Relaxed structures from a DFT study of these cases:
- tetrakis(dimethylamido)hafnium adsorbed on a full inhibitor layer of isopropanol (bound by iPrOH → C3H7O* + ½ H2; 4.0 per nm²) on bare W(110)
- the reaction Hf(NMe2)4 → C8H23HfN4* + H* (by C-H scission; Hf(NMe2)4 = tetrakis(dimethylamido)hafnium) at a full inhibitor layer of isopropanol (bound by iPrOH → C3H7O* + ½ H2; 4.0 per nm²) on bare W(110)
- the reaction Hf(NMe2)4 → Hf(NMe2)3* + NMe2* (Hf(NMe2)4 = tetrakis(dimethylamido)hafnium) at a full inhibitor layer of isopropanol (bound by iPrOH → C3H7O* + ½ H2; 4.0 per nm²) on bare W(110)
- the reaction [C3H7O]* + Hf(NMe2)4 → NMe2* + [C3H7O]Hf(NMe2)3 (Hf(NMe2)4 = tetrakis(dimethylamido)hafnium) at a full inhibitor layer of isopropanol (bound by iPrOH → C3H7O* + ½ H2; 4.0 per nm²) on bare W(110)
- tetrakis(dimethylamido)hafnium adsorbed on a full inhibitor layer of isopropanol (bound by iPrOH → C3H7O* + ½ H2; 4.0 per nm²), less one molecule per cell, on bare W(110)
- the reaction Hf(NMe2)4 → C8H23HfN4* + H* (by C-H scission; Hf(NMe2)4 = tetrakis(dimethylamido)hafnium) at a full inhibitor layer of isopropanol (bound by iPrOH → C3H7O* + ½ H2; 4.0 per nm²), less one molecule per cell, on bare W(110)
- the reaction [C3H7O]* + Hf(NMe2)4 → NMe2* + [C3H7O]Hf(NMe2)3 (Hf(NMe2)4 = tetrakis(dimethylamido)hafnium) at a full inhibitor layer of isopropanol (bound by iPrOH → C3H7O* + ½ H2; 4.0 per nm²), less one molecule per cell, on bare W(110)
- the reaction Hf(NMe2)4 → Hf(NMe2)3* + NMe2* (Hf(NMe2)4 = tetrakis(dimethylamido)hafnium) at a full inhibitor layer of isopropanol (bound by iPrOH → C3H7O* + ½ H2; 4.0 per nm²), less one molecule per cell, on bare W(110)

They can include metastable forms and reference structures, such as a clean host or a free molecule. Learned potentials proposed many of the starting structures, and made any amorphous part.

A slab (C26H66HfN4O6W84), relaxed in r2SCAN+rVV10 with the first 42 atoms held:
187
Lattice="12.9382 0 0 -5.9863 11.47 0 0 0 30" pbc="T T F"
W 3.862 0.273 6
W 11.586 0.819 6
W 6.373 1.365 6
W 1.159 1.912 6
W 8.883 2.458 6
W 3.669 3.004 6
W -1.545 3.55 6
W 6.179 4.096 6
W 0.965 4.643 6
W 8.69 5.189 6
W 3.476 5.735 6
W -1.738 6.281 6
W 5.986 6.827 6
W 0.772 7.374 6
W 8.497 7.92 6
W 3.283 8.466 6
W -1.931 9.012 6
W 5.793 9.558 6
W 0.579 10.104 6
W -4.635 10.651 6
W 3.09 11.197 6
W 0 0 8.235
W 7.724 0.546 8.235
W 2.51 1.092 8.235
W 10.235 1.639 8.235
W 5.021 2.185 8.235
W -0.193 2.731 8.235
W 7.531 3.277 8.235
W 2.317 3.823 8.235
W 10.042 4.37 8.235
W 4.828 4.916 8.235
W -0.386 5.462 8.235
W 7.338 6.008 8.235
W 2.124 6.554 8.235
W -3.09 7.101 8.235
W 4.635 7.647 8.235
W -0.579 8.193 8.235
W 7.145 8.739 8.235
W 1.931 9.285 8.235
W -3.283 9.832 8.235
W 4.441 10.378 8.235
W -0.772 10.924 8.235
W 5.985 6.816 10.436
W 3.869 0.29 10.47
W 11.586 0.826 10.452
W 6.364 1.352 10.491
W 1.158 1.913 10.484
W 8.884 2.46 10.454
W 3.664 2.981 10.486
W -1.55 3.553 10.479
W 6.174 4.073 10.483
W 0.961 4.649 10.489
W 8.683 5.173 10.46
W 3.468 5.726 10.488
W -1.739 6.285 10.481
W 0.772 7.375 10.458
W 8.5 7.921 10.458
W 3.274 8.444 10.496
W -1.931 9.018 10.503
W 5.786 9.564 10.466
W 0.572 10.083 10.48
W -4.633 10.661 10.498
W 3.087 11.184 10.467
W 7.746 0.483 12.586
W 10.184 1.567 12.591
W 4.83 4.974 12.567
W -0.428 5.573 12.627
W 7.303 5.967 12.595
W -3.154 7.098 12.64
W 7.132 8.678 12.602
W 2.005 9.188 12.637
W -3.274 9.873 12.588
W 4.524 10.425 12.638
W 12.913 0.031 12.7
W 2.521 1.154 12.695
W 5.006 2.058 12.713
W -0.287 2.765 12.651
W 7.535 3.281 12.686
W 2.254 3.804 12.694
W 9.937 4.373 12.662
W 2.12 6.45 12.746
W 4.673 7.637 12.666
W -0.552 8.191 12.711
W -0.733 10.914 12.705
O -4.151 8.546 14.034
O -1.265 4.201 14.078
O 3.848 9.121 14.15
O 1.371 0.304 14.324
O 6.174 2.952 14.283
O -0.762 9.508 14.388
N 2.433 5.052 14.495
H 4.59 5.252 14.644
H 9.819 4.237 14.994
H 0.43 5.051 15.105
H 1.077 10.02 15.101
H 0.708 2.017 15.216
C 3.702 4.858 15.194
H 7.341 0.774 15.285
C -2.055 4.198 15.326
H 7.032 6.955 15.292
H 11.006 2.052 15.373
H 3.862 3.807 15.445
C 8.426 8.594 15.448
H 5.408 9.525 15.387
C 1.144 1.055 15.534
H 3.154 1.809 15.543
H 8.472 2.118 15.475
C 1.412 4.932 15.538
H -1.728 6.306 15.528
H 0.717 7.586 15.471
C 4.341 9.297 15.514
H 7.628 9.341 15.497
C 0.12 9.651 15.514
H 3.695 11.348 15.567
C 6.415 2.689 15.676
H 8.68 6.485 15.739
H 4.812 7.231 15.771
H -2.942 9.983 15.802
H 12.192 0.086 15.867
C 7.54 1.691 15.85
H 7.666 4.409 15.932
C 7.909 7.244 15.882
H 5.213 0.093 15.951
H 1.461 3.958 16.049
H 5.482 2.279 16.081
C 11.107 2.905 16.055
H 3.73 5.443 16.122
C 2.457 1.328 16.236
C -1.784 5.421 16.168
H 3.149 7.659 16.214
C 4.19 7.99 16.246
H -2.521 8.313 16.173
C 0.359 8.321 16.195
C -3.317 9.055 16.228
C 3.659 10.457 16.199
H 5.971 4.731 16.303
H 1.551 5.708 16.301
C 0.16 0.328 16.426
C 6.764 3.988 16.383
H 2.617 10.23 16.426
H -0.835 2.895 16.502
C -0.425 10.679 16.488
H 2.91 0.404 16.593
H -0.858 5.325 16.74
H -0.553 7.945 16.662
H -5.389 10.881 16.826
H 7.661 1.429 16.905
H 10.376 2.802 16.86
H -2.605 5.549 16.878
H 7.627 7.272 16.939
H 1.11 8.441 16.983
H 2.282 1.983 17.097
H -1.251 10.271 17.07
H 4.176 10.673 17.139
H 0.358 10.978 17.188
H -0.109 0.967 17.272
H 4.5 8.095 17.29
H -3.581 9.219 17.277
H 6.957 3.797 17.442
H 2.416 6.472 18.234
H 3.084 4.864 18.496
H 9.667 3.785 18.743
H 10.341 1.428 18.862
H -3.702 11.406 18.889
C 2.53 5.672 18.979
H 3.808 1.872 19.066
H 0.154 7 19.099
H -2.209 5.031 19.4
N 1.241 5.211 19.447
H 0.651 0.044 19.548
N -1.495 3.067 19.63
Hf 0.508 3.338 19.626
C 10.357 4.019 19.568
C 1.684 0.352 19.711
C 10.944 1.71 19.739
H 11.767 0.993 19.813
N 1.803 1.791 19.765
H 3.144 6.075 19.799
C 3.195 2.183 19.926
C 0.419 6.312 19.916
H 3.29 3.269 20.034
H -0.51 5.943 20.364
H 9.765 4.02 20.495
H 10.318 1.579 20.633
H -3.951 11.357 20.644
H 0.934 6.894 20.693
H 3.631 1.736 20.83

A slab (C23H59HfN4O5W84), relaxed in r2SCAN+rVV10 with the first 42 atoms held:
176
Lattice="12.9382 0 0 -5.9863 11.47 0 0 0 30" pbc="T T F"
W 3.862 0.273 6
W 11.586 0.819 6
W 6.373 1.365 6
W 1.159 1.912 6
W 8.883 2.458 6
W 3.669 3.004 6
W -1.545 3.55 6
W 6.179 4.096 6
W 0.965 4.643 6
W 8.69 5.189 6
W 3.476 5.735 6
W -1.738 6.281 6
W 5.986 6.827 6
W 0.772 7.374 6
W 8.497 7.92 6
W 3.283 8.466 6
W -1.931 9.012 6
W 5.793 9.558 6
W 0.579 10.104 6
W -4.635 10.651 6
W 3.09 11.197 6
W 0 0 8.235
W 7.724 0.546 8.235
W 2.51 1.092 8.235
W 10.235 1.639 8.235
W 5.021 2.185 8.235
W -0.193 2.731 8.235
W 7.531 3.277 8.235
W 2.317 3.823 8.235
W 10.042 4.37 8.235
W 4.828 4.916 8.235
W -0.386 5.462 8.235
W 7.338 6.008 8.235
W 2.124 6.554 8.235
W -3.09 7.101 8.235
W 4.635 7.647 8.235
W -0.579 8.193 8.235
W 7.145 8.739 8.235
W 1.931 9.285 8.235
W -3.283 9.832 8.235
W 4.441 10.378 8.235
W -0.772 10.924 8.235
W 3.863 0.281 10.449
W 11.579 0.82 10.457
W 6.375 1.371 10.481
W 1.154 1.892 10.48
W 8.885 2.465 10.465
W 3.667 2.999 10.487
W -1.544 3.546 10.487
W 6.172 4.091 10.485
W 0.962 4.632 10.474
W 8.684 5.176 10.459
W 3.475 5.745 10.469
W -1.743 6.263 10.479
W 5.979 6.821 10.463
W 0.772 7.385 10.467
W 8.495 7.916 10.478
W 3.284 8.467 10.491
W -1.935 9.006 10.473
W 5.789 9.557 10.491
W 0.575 10.105 10.452
W -4.64 10.652 10.498
W 3.084 11.186 10.481
W 7.721 0.528 12.61
W 10.171 1.576 12.616
W -0.276 2.754 12.647
W 2.289 3.794 12.621
W -0.373 5.53 12.646
W 7.344 6.008 12.599
W 2.099 6.461 12.62
W -0.526 8.184 12.614
W -3.183 9.863 12.596
W -0.747 10.917 12.616
W 12.908 0.01 12.701
W 2.51 1.123 12.698
W 4.96 2.093 12.654
W 7.548 3.301 12.689
W 9.965 4.374 12.687
W 4.834 4.946 12.679
W -3.123 7.081 12.661
W 4.664 7.601 12.691
W 7.155 8.684 12.665
W 1.936 9.241 12.689
W 4.495 10.428 12.655
O 5.773 3.442 14.068
O -1.23 4.226 14.078
O -3.997 8.599 14.058
O 3.669 9.076 14.074
O 1.331 0.27 14.309
H 0.69 1.942 15.288
H -1.759 9.09 15.429
C 5.64 3.429 15.529
C -1.359 4.426 15.524
C -3.881 8.731 15.514
C 3.781 9.112 15.538
C 1.079 0.947 15.557
H 5.586 1.27 15.633
H -2.006 5.307 15.613
H 6.035 5.545 15.639
H 3.389 11.234 15.626
H 12.059 0.074 15.748
H 3.093 1.677 15.676
H 9.896 3.092 15.667
H 4.563 3.54 15.702
H 0.41 5.644 15.696
H 3.839 6.957 15.66
H -2.202 7.4 15.693
H 4.856 9.226 15.722
H -4.117 9.78 15.705
H 2.225 7.662 15.847
H 7.026 8.068 15.81
H 7.194 1.973 15.853
H 11.461 2.316 15.933
H 0.704 3.919 15.923
H 7.458 4.517 15.882
H 8.243 6.786 15.895
C -2.468 8.432 15.94
H 1.957 10.215 15.854
C 6.131 2.108 16.076
C 10.885 3.223 16.118
C 6.389 4.614 16.091
C -0.004 4.727 16.123
C 3.284 7.796 16.09
C 3.025 10.306 16.076
C 8.035 7.827 16.157
C 2.389 1.119 16.299
C 0.025 0.201 16.352
H 2.838 0.15 16.533
H 7.324 10.683 16.66
H -2.369 8.573 17.021
H -0.705 10.559 17.029
H 2.229 1.665 17.232
H 5.991 2.091 17.16
H 10.768 3.355 17.196
H 6.243 4.668 17.173
H -0.102 4.848 17.205
H 3.402 7.782 17.176
H 8.082 7.933 17.244
H 3.157 10.359 17.16
H -0.23 0.766 17.253
H 0.166 8.198 17.265
H 9.578 5.824 17.735
C -0.621 10.649 18.123
H -1.709 6.273 18.17
C 0.255 8.431 18.338
H 0.359 11.106 18.329
H 1.269 8.823 18.506
H -3.929 9.982 18.52
H -1.393 11.343 18.465
C -2.683 6.001 18.586
N -0.757 9.369 18.781
H 0.182 7.485 18.892
H -2.57 5.04 19.113
H 7.719 6.562 19.135
H 1.8 0.114 19.209
C -4.265 10.509 19.425
N -3.179 7.038 19.461
H -5.333 10.272 19.556
C 8.436 6.716 19.957
Hf -2.13 8.676 20.113
H 8.438 5.791 20.556
H 8.051 7.522 20.589
N -3.469 10.122 20.573
H 0.476 9.457 21.492
H 2.226 0.428 21.68
N -1.142 8.159 21.814
C -3.863 10.807 21.78
H -4.914 10.605 22.037
C 0.141 8.703 22.208
H 0.915 7.921 22.261
H -2.548 6.715 22.412
H -3.242 10.484 22.616
C -1.591 7.135 22.734
H -0.87 6.306 22.803
H 0.093 9.177 23.199
H -1.724 7.533 23.751

A slab (C23H59HfN4O5W84), relaxed in r2SCAN+rVV10 with the first 42 atoms held:
176
Lattice="12.9382 0 0 -5.9863 11.47 0 0 0 30" pbc="T T F"
W 3.862 0.273 6
W 11.586 0.819 6
W 6.373 1.365 6
W 1.159 1.912 6
W 8.883 2.458 6
W 3.669 3.004 6
W -1.545 3.55 6
W 6.179 4.096 6
W 0.965 4.643 6
W 8.69 5.189 6
W 3.476 5.735 6
W -1.738 6.281 6
W 5.986 6.827 6
W 0.772 7.374 6
W 8.497 7.92 6
W 3.283 8.466 6
W -1.931 9.012 6
W 5.793 9.558 6
W 0.579 10.104 6
W -4.635 10.651 6
W 3.09 11.197 6
W 0 0 8.235
W 7.724 0.546 8.235
W 2.51 1.092 8.235
W 10.235 1.639 8.235
W 5.021 2.185 8.235
W -0.193 2.731 8.235
W 7.531 3.277 8.235
W 2.317 3.823 8.235
W 10.042 4.37 8.235
W 4.828 4.916 8.235
W -0.386 5.462 8.235
W 7.338 6.008 8.235
W 2.124 6.554 8.235
W -3.09 7.101 8.235
W 4.635 7.647 8.235
W -0.579 8.193 8.235
W 7.145 8.739 8.235
W 1.931 9.285 8.235
W -3.283 9.832 8.235
W 4.441 10.378 8.235
W -0.772 10.924 8.235
W 3.861 0.281 10.449
W 11.578 0.821 10.457
W 6.376 1.37 10.482
W 1.152 1.894 10.48
W 8.885 2.465 10.465
W 3.666 2.999 10.487
W -1.545 3.547 10.487
W 6.172 4.091 10.485
W 0.962 4.633 10.474
W 8.684 5.176 10.459
W 3.476 5.743 10.469
W -1.743 6.264 10.478
W 5.978 6.821 10.463
W 0.773 7.385 10.466
W 8.494 7.916 10.479
W 3.285 8.466 10.491
W -1.935 9.005 10.474
W 5.789 9.558 10.491
W 0.577 10.104 10.452
W -4.641 10.652 10.499
W 3.085 11.186 10.481
W 7.721 0.528 12.611
W 10.171 1.577 12.616
W -0.275 2.753 12.648
W 2.29 3.795 12.621
W -0.374 5.532 12.645
W 7.342 6.007 12.598
W 2.099 6.462 12.62
W -0.527 8.184 12.614
W -3.186 9.861 12.599
W -0.748 10.918 12.613
W 12.909 0.011 12.701
W 2.512 1.123 12.696
W 4.962 2.095 12.656
W 7.547 3.3 12.689
W 9.966 4.374 12.686
W 4.832 4.945 12.68
W -3.124 7.08 12.662
W 4.662 7.602 12.689
W 7.156 8.683 12.666
W 1.935 9.241 12.689
W 4.496 10.428 12.654
O 5.776 3.44 14.071
O -1.228 4.229 14.077
O -4.003 8.596 14.059
O 3.67 9.076 14.072
O 1.336 0.268 14.308
H 0.718 1.948 15.289
H -1.787 9.155 15.442
C 5.649 3.425 15.532
C -1.356 4.437 15.523
C -3.895 8.723 15.516
C 3.784 9.109 15.536
C 1.092 0.946 15.557
H 5.61 1.266 15.634
H -1.999 5.321 15.609
H 6.038 5.542 15.637
H 3.416 11.235 15.627
H 12.059 0.1 15.741
H 3.118 1.638 15.678
H 9.896 3.108 15.669
H 4.572 3.529 15.71
H 0.425 5.641 15.683
H 3.822 6.953 15.658
H -2.17 7.448 15.685
H 4.861 9.211 15.718
H -4.165 9.761 15.712
H 7.214 1.98 15.85
H 2.215 7.674 15.841
H 7.033 7.994 15.807
H 11.459 2.33 15.942
H 0.701 3.916 15.933
H 7.464 4.518 15.882
H 8.29 6.75 15.881
C -2.473 8.468 15.943
H 1.974 10.232 15.855
C 6.15 2.107 16.076
C 10.883 3.239 16.121
C 6.394 4.614 16.092
C 0.001 4.733 16.121
C 3.274 7.797 16.087
C 3.043 10.311 16.075
C 8.05 7.782 16.152
C 0.023 0.215 16.348
C 2.402 1.096 16.301
H 2.832 0.119 16.54
H 7.307 10.693 16.659
H -2.383 8.598 17.025
H -0.661 10.563 17.016
H -0.226 0.784 17.247
H 2.25 1.649 17.232
H 6.015 2.089 17.16
H 10.765 3.376 17.199
H 6.248 4.669 17.174
H -0.098 4.868 17.201
H 3.389 7.782 17.173
H 8.095 7.88 17.24
H 3.176 10.361 17.159
H 0.165 8.194 17.265
H 9.566 5.803 17.749
H -1.718 6.29 18.124
C -0.588 10.661 18.11
C 0.257 8.429 18.337
H 0.393 11.112 18.324
H -1.36 11.36 18.439
H 1.278 8.804 18.505
H -3.996 9.964 18.513
C -2.673 6.009 18.575
N -0.739 9.386 18.775
H 0.168 7.486 18.893
H -2.526 5.06 19.117
H 1.752 0.107 19.189
H 7.734 6.553 19.168
N -3.163 7.055 19.444
C -4.303 10.504 19.42
H 7.573 10.267 19.59
C 8.468 6.722 19.973
Hf -2.114 8.696 20.102
N -3.469 10.134 20.546
H 8.492 5.802 20.579
H 8.087 7.529 20.605
H 0.617 9.295 21.456
H 2.247 0.447 21.645
N -1.143 8.216 21.821
C -3.834 10.827 21.758
H -4.877 10.623 22.046
C 0.19 8.626 22.206
H 0.866 7.763 22.316
H -2.724 6.992 22.473
H -3.188 10.515 22.579
C -1.723 7.303 22.785
H -1.116 6.392 22.904
H 0.188 9.158 23.169
H -1.812 7.767 23.779

A slab (C23H59HfN4O5W84), relaxed in r2SCAN+rVV10 with the first 42 atoms held:
176
Lattice="12.9382 0 0 -5.9863 11.47 0 0 0 30" pbc="T T F"
W 3.862 0.273 6
W 11.586 0.819 6
W 6.373 1.365 6
W 1.159 1.912 6
W 8.883 2.458 6
W 3.669 3.004 6
W -1.545 3.55 6
W 6.179 4.096 6
W 0.965 4.643 6
W 8.69 5.189 6
W 3.476 5.735 6
W -1.738 6.281 6
W 5.986 6.827 6
W 0.772 7.374 6
W 8.497 7.92 6
W 3.283 8.466 6
W -1.931 9.012 6
W 5.793 9.558 6
W 0.579 10.104 6
W -4.635 10.651 6
W 3.09 11.197 6
W 0 0 8.235
W 7.724 0.546 8.235
W 2.51 1.092 8.235
W 10.235 1.639 8.235
W 5.021 2.185 8.235
W -0.193 2.731 8.235
W 7.531 3.277 8.235
W 2.317 3.823 8.235
W 10.042 4.37 8.235
W 4.828 4.916 8.235
W -0.386 5.462 8.235
W 7.338 6.008 8.235
W 2.124 6.554 8.235
W -3.09 7.101 8.235
W 4.635 7.647 8.235
W -0.579 8.193 8.235
W 7.145 8.739 8.235
W 1.931 9.285 8.235
W -3.283 9.832 8.235
W 4.441 10.378 8.235
W -0.772 10.924 8.235
W 11.58 0.823 10.45
W 3.869 0.291 10.467
W 6.358 1.359 10.509
W 1.152 1.896 10.479
W 8.876 2.463 10.462
W 3.667 3 10.489
W -1.545 3.552 10.485
W 6.164 4.08 10.493
W 0.961 4.633 10.467
W 8.686 5.18 10.461
W 3.475 5.743 10.453
W -1.742 6.268 10.48
W 5.983 6.82 10.458
W 0.772 7.382 10.458
W 8.496 7.914 10.475
W 3.289 8.467 10.485
W -1.923 9.016 10.475
W 5.788 9.556 10.486
W 0.591 10.102 10.47
W -4.641 10.653 10.48
W 3.088 11.183 10.481
W 7.767 0.565 12.623
W 10.204 1.592 12.599
W -0.276 2.766 12.644
W 2.287 3.804 12.613
W -0.365 5.537 12.645
W 7.349 6.027 12.605
W 2.105 6.464 12.597
W -0.518 8.179 12.626
W -3.211 9.863 12.568
W 4.506 10.422 12.645
W 2.463 1.134 12.675
W 7.55 3.346 12.663
W 9.972 4.372 12.69
W 4.839 4.953 12.652
W -3.112 7.096 12.663
W 4.656 7.604 12.682
W 7.168 8.691 12.658
W 1.965 9.219 12.687
W -0.784 10.936 12.736
W 6.918 11.469 12.687
W 4.955 2.093 12.777
H 0.269 9.47 13.786
O 5.761 3.568 14.114
O -1.21 4.263 14.098
O -4.002 8.627 14.077
O 3.837 9.069 14.131
O 1.264 0.298 14.33
H 7.871 0.072 14.628
H 4.637 1.502 14.73
C 5.083 0.434 14.769
H 7.402 1.823 14.9
H 0.477 1.965 15.21
H -1.799 11.405 15.156
C 7.402 0.82 15.35
H 11.83 0.113 15.538
C 0.857 0.98 15.53
H 3.505 3.446 15.519
C -1.295 4.527 15.531
H 6.544 5.631 15.55
H 4.734 6.968 15.494
C -3.922 8.821 15.522
C 4.272 9.051 15.525
H -1.817 9.331 15.499
H 5.338 9.305 15.482
C 5.648 3.692 15.575
H 4.028 5.117 15.589
H -1.85 5.472 15.598
H 0.6 5.549 15.636
H 9.851 3.351 15.717
H -4.245 9.852 15.675
N 6.115 0.37 15.785
H 7.704 4.322 15.804
H -2.157 7.626 15.753
H 7.069 7.93 15.764
H 2.849 1.683 15.911
H 3.727 11.082 15.911
H 5.845 2.692 15.972
H 0.701 3.818 15.97
C 4.247 4.114 15.955
C 6.697 4.669 16.047
H 8.426 6.829 16.048
H 3.066 7.325 15.965
C -2.501 8.636 15.99
H 11.337 2.458 16.053
C 0.088 4.71 16.116
C 4.103 7.655 16.064
C 12.68 0.217 16.216
H 8.128 0.846 16.165
C 10.841 3.421 16.178
C 8.071 7.853 16.192
H 0.502 8.347 16.152
H 2.452 9.895 16.279
C 3.528 10.09 16.314
C 2.045 1.173 16.438
H 7.025 10.691 16.519
H 2.432 0.218 16.799
H 4.143 4.099 17.043
H 12.358 0.752 17.114
H 6.616 4.821 17.127
H 4.396 7.612 17.117
H -2.446 8.783 17.072
H 10.725 3.624 17.246
H 0.007 4.908 17.188
C 0.46 8.086 17.213
H 1.758 1.775 17.303
H -0.361 7.368 17.348
H 8.019 8.061 17.264
H 3.848 10.065 17.358
H 1.391 7.561 17.474
Hf 0.085 11.246 17.769
H 7.088 2.518 17.854
N 0.273 9.256 18.035
H 8.817 2.337 18.128
C 7.826 2.103 18.547
N 4.36 0.338 18.743
N 7.642 0.677 18.712
H 4.976 2.353 18.732
H 3.237 2.126 18.925
H -2.499 9.922 19.026
H -3.648 11.268 19.06
H 9.665 0.306 19.187
C 4.219 1.709 19.191
C -2.629 10.959 19.342
C 0.215 8.918 19.447
H 7.73 2.65 19.498
C 8.653 0.11 19.575
H -0.622 8.238 19.668
H 2.547 10.498 19.655
H 1.139 8.429 19.789
H 0.072 9.816 20.063
H 4.329 1.798 20.283
H -2.582 10.983 20.443
H 8.611 0.533 20.59

A slab (C15H35O5W84), relaxed in r2SCAN+rVV10 with the first 42 atoms held:
139
Lattice="12.9382 0 0 -5.9863 11.47 0 0 0 25" pbc="T T F"
W 3.862 0.273 6
W 11.586 0.819 6
W 6.373 1.365 6
W 1.159 1.912 6
W 8.883 2.458 6
W 3.669 3.004 6
W -1.545 3.55 6
W 6.179 4.096 6
W 0.965 4.643 6
W 8.69 5.189 6
W 3.476 5.735 6
W -1.738 6.281 6
W 5.986 6.827 6
W 0.772 7.374 6
W 8.497 7.92 6
W 3.283 8.466 6
W -1.931 9.012 6
W 5.793 9.558 6
W 0.579 10.104 6
W -4.635 10.651 6
W 3.09 11.197 6
W 0 0 8.235
W 7.724 0.546 8.235
W 2.51 1.092 8.235
W 10.235 1.639 8.235
W 5.021 2.185 8.235
W -0.193 2.731 8.235
W 7.531 3.277 8.235
W 2.317 3.823 8.235
W 10.042 4.37 8.235
W 4.828 4.916 8.235
W -0.386 5.462 8.235
W 7.338 6.008 8.235
W 2.124 6.554 8.235
W -3.09 7.101 8.235
W 4.635 7.647 8.235
W -0.579 8.193 8.235
W 7.145 8.739 8.235
W 1.931 9.285 8.235
W -3.283 9.832 8.235
W 4.441 10.378 8.235
W -0.772 10.924 8.235
W 3.859 0.275 10.456
W 11.579 0.82 10.456
W 6.375 1.37 10.483
W 1.152 1.89 10.475
W 8.884 2.464 10.468
W 3.668 3.002 10.481
W -1.545 3.545 10.486
W 6.172 4.092 10.487
W 0.962 4.632 10.474
W 8.684 5.175 10.457
W 3.476 5.745 10.468
W -1.739 6.264 10.474
W 5.979 6.821 10.463
W 0.773 7.385 10.464
W 8.497 7.918 10.479
W 3.284 8.467 10.488
W -1.936 9.007 10.477
W 5.791 9.556 10.492
W 0.574 10.105 10.453
W -4.64 10.646 10.506
W 3.085 11.185 10.48
W 7.721 0.529 12.616
W 10.173 1.575 12.616
W 2.288 3.792 12.612
W -0.373 5.53 12.64
W 7.341 6.002 12.598
W 2.096 6.464 12.617
W -0.53 8.187 12.613
W -3.192 9.863 12.646
W -0.747 10.919 12.621
W 12.908 0.009 12.703
W 2.519 1.126 12.671
W 4.96 2.097 12.651
W -0.27 2.743 12.652
W 7.546 3.298 12.692
W 9.971 4.37 12.678
W 4.834 4.949 12.682
W -3.127 7.081 12.651
W 4.661 7.597 12.693
W 7.152 8.669 12.664
W 1.932 9.243 12.684
W 4.497 10.427 12.652
O 5.754 3.434 14.075
O -1.219 4.217 14.07
O -3.983 8.548 14.083
O 3.66 9.077 14.067
O 1.434 0.143 14.262
H 1.062 1.816 15.368
H 3.531 3.282 15.531
C 5.692 3.271 15.532
C -1.338 4.41 15.517
C -3.888 8.556 15.543
C 3.777 9.113 15.53
C 1.28 0.755 15.569
H 10.028 2.941 15.63
H -2.021 5.262 15.618
H 0.419 5.657 15.631
H 3.565 6.972 15.618
H -1.987 7.544 15.631
H -1.856 9.301 15.567
H 3.582 11.264 15.585
H 12.145 0.169 15.681
H 3.412 1.004 15.719
H 5.79 2.191 15.694
H 7.804 3.665 15.721
H 7.177 7.504 15.724
H 4.859 9.114 15.709
H 8.61 6.465 15.756
H -4.31 9.517 15.831
H 0.724 3.946 15.948
H 4.277 4.85 15.869
H 2.064 7.867 15.905
H 2.075 10.382 15.878
H 11.643 2.316 15.982
C 4.361 3.774 16.041
H 6.759 5.078 15.953
C -2.443 8.476 15.979
C 10.981 3.171 16.117
C 6.858 4.008 16.146
C 0.01 4.76 16.103
C 8.207 7.427 16.087
C 3.142 7.862 16.091
C 3.153 10.38 16.065
C 0.104 0.141 16.306
C 2.582 0.652 16.336
H 7.243 10.572 16.582
H -3.194 11.093 16.631
H 4.285 3.582 17.114
H -2.391 8.51 17.07
H 3.325 10.439 17.142
H -0.087 0.703 17.224
H 2.529 1.264 17.239
H 10.808 3.319 17.185
H 6.873 3.844 17.227
H -0.095 4.937 17.176
H 8.206 7.455 17.179
H 3.312 7.807 17.169
